Relaxed surfaces of La2GaN3 (C2/c)

Miller indices refer to the conventional cell with roughly a = 5.7 Å, b = 10.9 Å, c = 12.1 Å, beta = 91.5°. A slab's termination, or an adsorbate's site, needn't be the most stable one. Unless it was free, the lattice is the bulk crystal's, which may come from another functional.

A (10-1) slab (16 Ga, 32 La and 48 N atoms), relaxed in r2SCAN+rVV10 with the first 48 atoms held:
96
Lattice="10.905 0 0 0 12.927 0 0 0 25.0152" pbc="T T F"
Ga 10.888 1.963 10.444
Ga 5.469 8.427 10.444
La 3.196 2.103 10.462
La 2.256 8.567 10.462
N 8.971 2.195 10.906
La 6.6 2.929 10.855
N 1.096 3.518 10.883
N 7.386 8.658 10.906
La 9.757 9.393 10.855
N 4.357 9.982 10.883
N 1.083 0.524 11.195
N 5.379 0.524 11.195
N 0.073 6.988 11.195
N 4.37 6.988 11.195
N 4.357 3.994 11.508
La 9.757 4.583 11.536
N 7.386 5.317 11.485
N 1.096 10.457 11.508
La 6.6 11.046 11.536
N 8.971 11.781 11.485
La 2.256 5.409 11.929
Ga 5.469 5.549 11.947
La 3.196 11.873 11.929
Ga 10.888 12.012 11.947
Ga 5.436 0.881 13.068
La 8.649 1.02 13.087
Ga 0.017 7.344 13.068
La 7.709 7.484 13.087
N 3.519 1.112 13.53
La 1.148 1.846 13.479
N 6.549 2.435 13.507
N 1.934 7.575 13.53
La 4.305 8.31 13.479
N 9.809 8.899 13.507
N 5.526 5.905 13.82
N 9.823 5.905 13.82
N 6.535 12.368 13.82
N 10.832 12.368 13.82
N 9.809 2.911 14.132
N 1.934 4.234 14.109
N 6.549 9.374 14.132
N 3.519 10.698 14.109
La 4.305 3.5 14.161
La 1.148 9.963 14.161
La 7.709 4.326 14.553
Ga 0.017 4.466 14.571
La 8.649 10.79 14.553
Ga 5.436 10.929 14.571
Ga 5.378 3.081 8.07
La 8.692 3.09 8.137
Ga 0.074 9.544 8.07
La 7.665 9.554 8.137
N 3.566 3.439 8.363
La 1.223 3.964 8.358
N 1.887 9.903 8.363
La 4.229 10.428 8.358
N 10.701 1.707 8.505
N 6.542 4.547 8.465
N 5.657 8.17 8.505
N 9.815 11.01 8.465
N 6.484 1.618 8.554
N 9.873 8.081 8.554
La 4.244 5.888 8.849
La 1.208 12.352 8.849
N 9.784 4.959 8.969
N 1.911 6.199 9.023
N 6.574 11.422 8.969
N 3.542 12.662 9.023
Ga 5.439 0.131 9.267
La 7.725 6.384 9.316
Ga 0.014 6.595 9.267
La 8.633 12.848 9.316
La 3.18 0.045 15.699
Ga 5.466 6.298 15.748
La 2.272 6.508 15.699
Ga 10.891 12.761 15.748
N 8.994 0.23 15.992
N 1.121 1.47 16.046
N 7.363 6.694 15.992
N 4.331 7.934 16.046
La 6.661 0.541 16.166
La 9.697 7.004 16.166
N 0.204 4.723 16.511
N 4.421 4.811 16.461
N 5.248 11.186 16.511
N 1.032 11.275 16.461
N 4.363 1.882 16.55
N 1.09 8.346 16.55
La 9.682 2.465 16.657
N 7.339 2.99 16.653
La 6.676 8.928 16.657
N 9.018 9.453 16.653
La 2.213 3.339 16.878
Ga 5.527 3.348 16.945
La 3.24 9.802 16.878
Ga 10.831 9.812 16.945

A (11-1) slab (12 Ga, 24 La and 36 N atoms), relaxed in r2SCAN+rVV10:
72
Lattice="6.1473 0 0 -2.2773 12.7248 0 0 0 28.977" pbc="T T F"
La -2.009 12.53 7.814
Ga 1.634 10.181 8.044
N 0.271 11.439 8.067
La -0.079 6.367 8.314
N 0.854 8.49 8.283
N 1.707 1.592 8.49
N 2.23 5.583 8.642
La 3.409 3.251 8.7
N 3.315 10.436 8.953
Ga 2.991 0.269 9.113
N 4.797 0.94 9.316
La 2.756 7.782 9.593
N -0.361 4.373 9.873
La -0.598 9.898 9.997
Ga 1.507 4.901 10.324
N -1.07 7.415 10.389
La 0.425 2.05 10.53
N 2.631 3.413 10.924
N 0.082 12.459 10.905
La 2.425 11.38 11.215
La 4.42 5.201 11.641
N 1.94 6.334 11.585
N 1.36 9.262 11.649
Ga 0.395 7.561 11.705
La 3.493 1.668 12.489
Ga -0.855 12.039 12.512
N -1.805 10.324 12.601
N 6.014 0.532 12.685
N 5.291 3.462 13.123
La 3.228 8.208 13.1
N -0.432 7.152 13.371
La 1.223 4.934 13.602
N 0.681 12.114 13.82
Ga 0.256 2.038 13.869
La 0.093 9.623 14.187
N 2.121 2.629 14.262
N 3.21 6.026 14.715
La 2.961 11.757 14.79
Ga -1.072 6.617 15.108
N 2.373 9.266 15.157
La 4.108 3.721 15.375
N 5.763 1.504 15.606
La 2.103 0.447 15.877
N 0.041 5.194 15.854
N -0.682 8.124 16.292
N -1.289 11.056 16.376
La 1.838 6.987 16.488
Ga 3.909 9.341 16.465
Ga 4.936 1.094 17.272
La 0.911 3.455 17.336
N 1.694 12.118 17.328
N 3.392 2.321 17.392
La 0.629 10 17.762
N 2.701 5.242 18.053
N 2.972 8.921 18.072
La 4.907 6.605 18.447
N 0.254 1.24 18.588
Ga 3.824 3.754 18.654
La 3.653 11.482 18.98
N -0.455 4.283 19.104
La 2.576 0.874 19.385
N 0.535 7.716 19.661
Ga 2.34 8.387 19.864
N -0.261 10.944 20.024
N 3.102 3.073 20.335
La 1.923 5.404 20.278
N 3.624 7.064 20.487
N 4.477 0.166 20.694
La 5.41 2.288 20.663
N 2.783 9.941 20.91
Ga 1.42 11.199 20.933
La -1.084 8.85 21.163

A (10-1) slab (24 Ga, 48 La and 72 N atoms), relaxed in r2SCAN+rVV10 with the first 48 atoms held:
144
Lattice="10.905 0 0 0 12.927 0 0 0 30.2636" pbc="T T F"
Ga 5.436 0.881 13.068
La 8.649 1.02 13.087
Ga 0.017 7.344 13.068
La 7.709 7.484 13.087
N 3.519 1.112 13.53
La 1.148 1.846 13.479
N 6.549 2.435 13.507
N 1.934 7.575 13.53
La 4.305 8.31 13.479
N 9.809 8.899 13.507
N 5.526 5.905 13.82
N 9.823 5.905 13.82
N 6.535 12.368 13.82
N 10.832 12.368 13.82
N 9.809 2.911 14.132
N 1.934 4.234 14.109
N 6.549 9.374 14.132
N 3.519 10.698 14.109
La 4.305 3.5 14.161
La 1.148 9.963 14.161
La 7.709 4.326 14.553
Ga 0.017 4.466 14.571
La 8.649 10.79 14.553
Ga 5.436 10.929 14.571
Ga 5.469 6.261 15.693
La 2.256 6.401 15.711
Ga 10.888 12.725 15.693
La 3.196 12.864 15.711
La 6.6 0.764 16.103
N 1.096 1.352 16.131
La 9.757 7.227 16.103
N 4.357 7.816 16.131
N 8.971 0.029 16.154
N 7.386 6.492 16.154
N 0.073 4.822 16.444
N 4.37 4.822 16.444
N 1.083 11.285 16.444
N 5.379 11.285 16.444
N 7.386 3.151 16.733
N 8.971 9.615 16.733
N 4.357 1.828 16.757
La 9.757 2.417 16.785
N 1.096 8.292 16.757
La 6.6 8.88 16.785
La 2.256 3.243 17.177
Ga 5.469 3.383 17.195
La 3.196 9.707 17.177
Ga 10.888 9.846 17.195
Ga 5.388 3.141 8.126
Ga 0.065 9.605 8.126
La 8.663 3.113 8.187
La 7.695 9.577 8.187
N 10.715 1.755 8.422
N 3.572 3.487 8.403
La 1.234 3.993 8.357
N 5.642 8.218 8.422
N 1.88 9.95 8.403
La 4.219 10.456 8.357
N 6.522 4.629 8.488
N 9.835 11.092 8.488
N 6.479 1.671 8.586
N 9.879 8.135 8.586
La 4.256 6.003 8.71
La 1.197 12.467 8.71
N 9.784 4.992 8.977
N 1.9 6.247 9.042
N 6.573 11.456 8.977
N 3.553 12.711 9.042
Ga 5.456 0.156 9.26
Ga 10.902 6.619 9.26
La 7.755 6.398 9.362
La 8.602 12.862 9.362
Ga 10.865 1.979 10.354
Ga 5.493 8.443 10.354
La 3.273 2.101 10.459
La 2.179 8.564 10.459
N 8.96 2.25 10.842
N 1.145 3.48 10.836
N 7.398 8.714 10.842
N 4.307 9.943 10.836
La 6.593 2.942 10.973
La 9.765 9.405 10.973
N 1.026 0.493 11.076
N 4.427 6.956 11.076
N 5.483 0.527 11.193
N 10.875 6.99 11.193
N 4.358 3.957 11.646
La 9.8 4.604 11.592
N 7.416 5.325 11.563
N 1.094 10.42 11.646
La 6.557 11.067 11.592
N 8.942 11.789 11.563
La 2.298 5.403 11.85
La 3.154 11.866 11.85
Ga 5.472 5.545 11.936
Ga 10.886 12.008 11.936
Ga 0.019 5.182 18.328
Ga 5.433 11.646 18.328
La 7.751 5.324 18.414
La 8.607 11.787 18.414
N 6.547 0.307 18.618
N 9.811 6.77 18.618
N 1.964 5.401 18.701
La 4.348 6.123 18.672
N 3.489 11.865 18.701
La 1.105 12.587 18.672
N 5.422 3.736 19.071
N 0.03 10.2 19.071
N 9.879 3.77 19.188
N 6.478 10.234 19.188
La 4.313 1.322 19.29
La 1.14 7.785 19.29
N 9.76 0.783 19.428
N 1.945 2.013 19.421
N 6.598 7.247 19.428
N 3.507 8.477 19.421
La 7.632 2.162 19.805
La 8.726 8.626 19.805
Ga 0.04 2.284 19.91
Ga 5.412 8.748 19.91
La 2.303 4.329 20.901
La 3.15 10.792 20.901
Ga 5.449 4.108 21.004
Ga 0.003 10.571 21.004
N 7.352 4.479 21.222
N 9.005 10.943 21.222
N 4.332 5.734 21.287
N 1.121 12.198 21.287
La 9.708 4.724 21.554
La 6.649 11.187 21.554
N 4.426 2.592 21.677
N 1.026 9.055 21.677
N 0.19 2.508 21.842
N 1.07 6.098 21.776
N 5.263 8.972 21.842
N 4.383 12.562 21.776
La 9.671 0.271 21.907
N 7.333 0.777 21.861
La 6.686 6.734 21.907
N 9.025 7.24 21.861
Ga 5.517 1.122 22.138
La 2.242 1.15 22.077
La 3.21 7.614 22.077
Ga 10.84 7.585 22.138
